Relaxed structures: Im-3m Nb(110) on I4/mcm Zr2Ni(211)

6 cells of Nb(110) on 1 of Zr2Ni(211), with [1-1-3] along [1-1-1]; the film is strained by −2.5% and −3.9% in the plane and +5.3% along its normal. The learned potential PET-MAD placed the film on the substrate, for up to three pairs of terminations. DFT then relaxed up to 6 Å on each side of the interface, with the rest of the substrate held and the rest of the film rigid, and the same atoms of each slab alone.

The slab of I4/mcm Zr2Ni(211) alone (10 Ni and 20 Zr atoms), relaxed in r2SCAN+rVV10:
30
Lattice="5.259 0 0 -1.3507 8.1971 0 0 0 25.6" pbc="T T F"
Ni 1.9 7.766 7.272
Zr 0.637 3.438 7.455
Zr 0.615 0.078 7.776
Zr 3.179 5.47 7.783
Zr 3.197 2.168 8.182
Ni 0.505 5.888 8.277
Ni 4.528 4.052 9.604
Zr 1.929 7.822 9.811
Zr 0.639 1.715 10.195
Zr 1.899 4.481 10.273
Zr -0.733 6.596 10.654
Ni 3.26 2.169 10.901
Ni 1.954 0.291 12.161
Zr 4.588 4.066 12.378
Zr 4.584 0.727 12.812
Zr 1.93 6.166 12.773
Zr 1.926 2.828 13.207
Ni -0.696 6.621 13.412
Ni 3.246 4.727 14.654
Zr 2.018 0.293 14.926
Zr 4.613 2.391 15.291
Zr 0.611 5.181 15.366
Zr 3.258 7.292 15.795
Ni 1.977 2.836 15.971
Ni 0.748 1.02 17.316
Zr 3.289 4.702 17.325
Zr 3.286 1.413 17.793
Zr 0.626 6.815 17.79
Zr 0.552 3.458 18.08
Ni 3.268 7.369 18.326

The strained slab of Im-3m Nb(110) alone (30 Nb atoms), relaxed in r2SCAN+rVV10:
30
Lattice="5.259 0 0 -1.3507 8.1971 0 0 0 23.04" pbc="T T F"
Nb 0.152 1.352 6.728
Nb 2.556 2.718 6.728
Nb -0.299 4.084 6.728
Nb 2.106 5.45 6.728
Nb -0.749 6.816 6.728
Nb 1.656 8.183 6.728
Nb 1.58 0.668 9.082
Nb 3.984 2.034 9.082
Nb 1.13 3.4 9.082
Nb 3.534 4.767 9.082
Nb 0.679 6.133 9.082
Nb 3.084 7.499 9.082
Nb 0.153 1.351 11.517
Nb 2.558 2.717 11.517
Nb -0.297 4.084 11.517
Nb 2.107 5.45 11.517
Nb -0.747 6.816 11.517
Nb 1.657 8.182 11.517
Nb 1.579 0.672 13.962
Nb 3.984 2.038 13.962
Nb 1.129 3.404 13.962
Nb 3.534 4.77 13.962
Nb 0.679 6.136 13.962
Nb 3.083 7.503 13.962
Nb 0.15 1.355 16.291
Nb 2.554 2.722 16.291
Nb -0.301 4.088 16.291
Nb 2.104 5.454 16.291
Nb -0.751 6.82 16.291
Nb 1.653 8.186 16.291

The interface (30 Nb, 10 Ni and 20 Zr atoms), relaxed in r2SCAN+rVV10:
60
Lattice="5.259 0 0 -1.3507 8.1971 0 0 0 36" pbc="T T F"
Zr 3.219 7.164 6.514
Zr 1.721 1.089 6.831
Zr 3.403 3.687 6.861
Zr 0.511 5.96 7.293
Ni 4.384 1.367 7.361
Ni 1.822 7.777 8.645
Zr 0.644 3.397 8.829
Zr 3.253 5.419 9.204
Zr 0.574 0.04 9.329
Zr 3.204 2.175 9.678
Ni 0.597 5.922 9.954
Ni 4.561 4.043 11.2
Zr 1.928 7.836 11.384
Zr 0.627 1.741 11.808
Zr 1.93 4.5 11.847
Zr -0.728 6.6 12.242
Ni 3.257 2.178 12.459
Ni 1.955 0.297 13.584
Zr 4.571 4.102 14.028
Zr 4.584 0.81 14.344
Zr 1.955 6.144 14.354
Zr 1.888 2.995 14.809
Ni -0.691 6.612 15.012
Zr 1.983 0.423 16.047
Ni 3.331 4.752 16.481
Zr 4.552 2.36 17.061
Zr 0.729 5.292 17.1
Zr 3.394 7.282 17.302
Ni 1.92 2.903 17.682
Ni 2.401 0.204 18.267
Nb 2.994 4.882 19.474
Nb 3.309 2.207 19.837
Nb 0.469 3.67 19.827
Nb 0.057 6.38 19.795
Nb 0.787 1.006 19.889
Nb 2.501 7.599 20.047
Nb 4.308 4.305 22.239
Nb 1.459 5.637 22.228
Nb 2.347 0.21 22.288
Nb 4.747 1.596 22.312
Nb 1.905 2.943 22.26
Nb 3.889 7.008 22.314
Nb 0.922 0.883 24.722
Nb 3.327 2.249 24.722
Nb 0.472 3.615 24.722
Nb 2.876 4.982 24.722
Nb 0.022 6.348 24.722
Nb 2.426 7.714 24.722
Nb 2.348 0.204 27.167
Nb 4.753 1.57 27.167
Nb 1.898 2.936 27.167
Nb 4.303 4.302 27.167
Nb 1.448 5.668 27.167
Nb 3.852 7.035 27.167
Nb 0.919 0.887 29.495
Nb 3.323 2.254 29.495
Nb 0.468 3.62 29.495
Nb 2.873 4.986 29.495
Nb 0.018 6.352 29.495
Nb 2.423 7.718 29.495

The slab of I4/mcm Zr2Ni(211) alone (10 Ni and 20 Zr atoms), relaxed in r2SCAN+rVV10:
30
Lattice="5.259 0 0 -1.3507 8.1971 0 0 0 25.6" pbc="T T F"
Zr 3.219 7.164 6.832
Zr 1.721 1.089 7.149
Zr 3.403 3.687 7.179
Zr 0.511 5.96 7.612
Ni 4.384 1.367 7.679
Ni 1.822 7.777 8.963
Zr 0.644 3.397 9.148
Zr 3.253 5.419 9.522
Zr 0.574 0.04 9.647
Zr 3.204 2.175 9.996
Ni 0.597 5.922 10.272
Ni 4.561 4.043 11.519
Zr 1.928 7.836 11.702
Zr 0.627 1.741 12.126
Zr 1.93 4.5 12.165
Zr -0.728 6.6 12.56
Ni 3.257 2.178 12.778
Ni 1.945 0.298 13.99
Zr -0.654 4.093 14.29
Zr 1.95 6.171 14.635
Zr 4.578 0.764 14.72
Zr 1.927 2.904 15.104
Ni -0.685 6.633 15.327
Zr 1.983 0.369 16.663
Ni 3.344 4.774 16.656
Zr 4.553 2.388 17.201
Zr 0.629 5.216 17.242
Ni 1.93 2.944 17.65
Zr 3.21 7.152 17.58
Ni 0.581 7.295 18.699

The interface (30 Nb, 10 Ni and 20 Zr atoms), relaxed in r2SCAN+rVV10:
60
Lattice="5.259 0 0 -1.3507 8.1971 0 0 0 38.4" pbc="T T F"
Ni 4.344 1.471 7.365
Ni 1.888 7.75 8.399
Zr 0.573 3.38 8.591
Zr 0.614 0.15 8.914
Zr 3.201 5.499 8.959
Zr 3.198 2.138 9.442
Ni 0.538 5.9 9.424
Ni 4.523 4.052 10.752
Zr 1.939 7.776 11.022
Zr 0.627 1.705 11.425
Zr 1.891 4.488 11.459
Zr -0.734 6.577 11.829
Ni 3.249 2.171 12.117
Ni 1.954 0.291 13.354
Zr 4.588 4.066 13.572
Zr 4.584 0.727 14.006
Zr 1.93 6.166 13.966
Zr 1.913 2.832 14.386
Ni -0.72 6.642 14.598
Ni 3.217 4.778 15.866
Zr 1.953 0.297 16.166
Zr 4.531 2.361 16.439
Zr 0.544 5.227 16.44
Ni 1.954 2.892 17.022
Zr 3.22 7.333 17.015
Zr 3.079 4.746 18.621
Zr 3.197 1.474 19.004
Zr 0.462 6.663 18.958
Ni 0.647 0.857 19.1
Zr 0.454 3.454 19.054
Nb 3.558 6.954 21.129
Nb 4.154 4.21 21.38
Nb 2.139 0.056 21.47
Nb 4.638 1.465 21.462
Nb 1.805 2.781 21.454
Nb 1.307 5.486 21.451
Nb 0.725 0.757 23.848
Nb 0.303 3.517 23.821
Nb 2.716 4.886 23.832
Nb -0.17 6.247 23.808
Nb 2.234 7.585 23.823
Nb 3.136 2.133 23.862
Nb 2.157 0.094 26.277
Nb 4.562 1.46 26.277
Nb 1.707 2.826 26.277
Nb 4.111 4.193 26.277
Nb 1.257 5.559 26.277
Nb 3.661 6.925 26.277
Nb 0.729 0.781 28.722
Nb 3.133 2.147 28.722
Nb 0.279 3.513 28.722
Nb 2.683 4.879 28.722
Nb -0.172 6.245 28.722
Nb 2.233 7.612 28.722
Nb 2.154 0.098 31.051
Nb 4.558 1.464 31.051
Nb 1.703 2.83 31.051
Nb 4.108 4.197 31.051
Nb 1.253 5.563 31.051
Nb 3.657 6.929 31.051

The slab of I4/mcm Zr2Ni(211) alone (10 Ni and 20 Zr atoms), relaxed in r2SCAN+rVV10:
30
Lattice="5.259 0 0 -1.3507 8.1971 0 0 0 25.6" pbc="T T F"
Ni 4.344 1.471 6.83
Ni 1.888 7.75 7.863
Zr 0.573 3.38 8.056
Zr 0.614 0.15 8.378
Zr 3.201 5.499 8.423
Zr 3.198 2.138 8.906
Ni 0.538 5.9 8.888
Ni 4.523 4.052 10.216
Zr 1.939 7.776 10.486
Zr 0.627 1.705 10.889
Zr 1.891 4.488 10.923
Zr -0.734 6.577 11.293
Ni 3.249 2.171 11.581
Ni 1.954 0.291 12.819
Zr 4.588 4.066 13.036
Zr 1.93 6.166 13.431
Zr 4.584 0.727 13.47
Zr 1.91 2.856 13.884
Ni -0.7 6.624 14.049
Ni 3.246 4.738 15.313
Zr 2.009 0.301 15.575
Zr 4.65 2.41 15.935
Zr 0.597 5.207 16.039
Zr 3.217 7.287 16.406
Ni 2.028 2.86 16.634
Ni 0.783 1.079 17.923
Zr 3.297 4.692 17.953
Zr 3.379 1.38 18.401
Zr 0.439 6.932 18.351
Zr 0.58 3.443 18.726
